Relaxed surfaces of K6RbMo3O13 (P-1)

Miller indices refer to the conventional cell with roughly a = 7.9 Å, b = 6.0 Å, c = 18.8 Å, alpha = 92.9°, beta = 91.8°, gamma = 90.2°. A slab's termination, or an adsorbate's site, needn't be the most stable one. Unless it was free, the lattice is the bulk crystal's, which may come from another functional.

A (100) slab with H added as an adsorbate (1 H, 12 K, 6 Mo, 26 O and 2 Rb atoms, net moment 1 μB), relaxed in r2SCAN+U with the first 17 atoms held:
47
Lattice="5.9958 0 0 0.9033 18.6598 0 0 0 23.8959" pbc="T T F"
K 2.736 16.043 6.757
O 4.926 17.489 6.927
K 4.757 6.008 7.237
O 2.104 5.933 7.651
K 1.966 8.692 8.017
O 5.002 8.365 8.385
O 3.573 10.885 8.413
O 1.949 14.195 8.373
O 6.399 10.92 8.466
K 5.275 13.522 8.462
O 1.392 17.286 8.496
Mo 5.643 17.637 8.529
O 2.408 3.185 8.557
Mo 1.707 4.745 8.931
Mo 4.981 10.044 9.04
O 5.932 4.615 9.063
O 4.842 16.474 9.591
O 4.521 0.567 9.286
K 1.564 0.839 9.734
K 4.319 2.989 10.28
O 2.451 5.265 10.448
Rb 2.05 11.885 10.463
O 2 8.641 10.602
K 2.57 15.656 10.728
Rb 4.978 6.871 10.844
O 4.954 9.986 10.801
O 4.521 13.234 10.972
O 0.546 2.554 11.688
O 2.857 18.222 12.045
K 5.29 17.544 12.067
O 0.989 14.001 12.305
Mo 2.012 8.6 12.362
Mo 5.232 13.752 12.501
H 2.019 18.467 12.453
O 0.621 7.684 12.936
O 3.439 7.743 12.952
O 1.974 10.257 13.047
O 4.431 15.237 12.977
O 4.193 3.35 13.128
K 2.27 5.189 13.201
Mo 5.753 2.508 13.264
K 5.04 9.885 13.417
O 5.396 0.821 13.701
O 4.953 12.524 13.768
K 2.692 1.164 14.09
K 2.244 12.638 14.126
O 0.866 3.227 14.431

A (100) slab with H added as an adsorbate (1 H, 12 K, 6 Mo, 26 O and 2 Rb atoms, net moment 1 μB), relaxed in r2SCAN+U with the first 17 atoms held:
47
Lattice="5.9958 0 0 0.9033 18.6598 0 0 0 23.8959" pbc="T T F"
K 2.736 16.043 6.757
O 4.926 17.489 6.927
K 4.757 6.008 7.237
O 2.104 5.933 7.651
K 1.966 8.692 8.017
O 5.002 8.365 8.385
O 3.573 10.885 8.413
O 1.949 14.195 8.373
O 6.399 10.92 8.466
K 5.275 13.522 8.462
O 1.392 17.286 8.496
Mo 5.643 17.637 8.529
O 2.408 3.185 8.557
Mo 1.707 4.745 8.931
Mo 4.981 10.044 9.04
O 5.932 4.615 9.063
O 4.842 16.474 9.591
O 4.506 0.568 9.268
K 1.687 0.874 9.267
O 2.431 5.32 10.433
Rb 2.033 11.794 10.495
K 2.474 15.577 10.623
K 4.371 3.134 10.739
O 2.056 8.674 10.655
O 4.966 10.032 10.802
Rb 4.806 6.839 10.876
O 4.394 13.316 10.947
O 1.214 2.573 11.38
O 2.477 18.479 11.993
K 5.004 17.69 12.059
O 0.886 14.039 12.263
Mo 1.955 8.609 12.414
Mo 5.124 13.828 12.467
Mo 0.951 1.358 12.629
O 5.195 1.212 12.886
K 1.483 4.981 12.859
O 0.539 7.684 12.915
O 4.337 15.328 12.93
O 4.669 4.608 13.055
O 3.373 7.803 13.07
O 1.859 10.275 13.089
H 4.533 5.515 13.353
K 4.99 9.925 13.408
O 4.831 12.608 13.738
O 1.737 1.915 14.113
K 2.125 12.656 14.097
K 4.17 2.729 14.656

A (100) slab (12 K, 6 Mo, 26 O and 2 Rb atoms, net moment 2 μB), relaxed in r2SCAN+U with the first 17 atoms held:
46
Lattice="5.9958 0 0 0.9033 18.6598 0 0 0 23.8959" pbc="T T F"
K 2.736 16.043 6.757
O 4.926 17.489 6.927
K 4.757 6.008 7.237
O 2.104 5.933 7.651
K 1.966 8.692 8.017
O 5.002 8.365 8.385
O 3.573 10.885 8.413
O 1.949 14.195 8.373
O 6.399 10.92 8.466
K 5.275 13.522 8.462
O 1.392 17.286 8.496
Mo 5.643 17.637 8.529
O 2.408 3.185 8.557
Mo 1.707 4.745 8.931
Mo 4.981 10.044 9.04
O 5.932 4.615 9.063
O 4.842 16.474 9.591
O 4.507 0.57 9.268
K 1.682 0.874 9.278
O 2.437 5.321 10.428
Rb 2.028 11.825 10.478
K 4.371 3.08 10.623
O 2.047 8.704 10.648
K 2.48 15.575 10.62
O 4.966 10.044 10.802
Rb 4.819 6.809 10.959
O 4.396 13.339 10.952
O 1.211 2.605 11.361
O 2.484 18.537 12.036
K 5.006 17.722 12.062
O 0.884 14.084 12.263
Mo 1.952 8.672 12.409
Mo 5.124 13.865 12.468
Mo 0.944 1.423 12.637
O 5.186 1.264 12.886
O 4.822 4.459 12.939
K 1.544 5.049 12.867
O 0.545 7.748 12.935
O 4.326 15.364 12.92
O 3.367 7.873 13.073
O 1.858 10.346 13.067
K 4.99 9.972 13.406
O 4.837 12.655 13.748
O 1.719 2.013 14.118
K 2.128 12.707 14.095
K 4.164 2.734 14.697
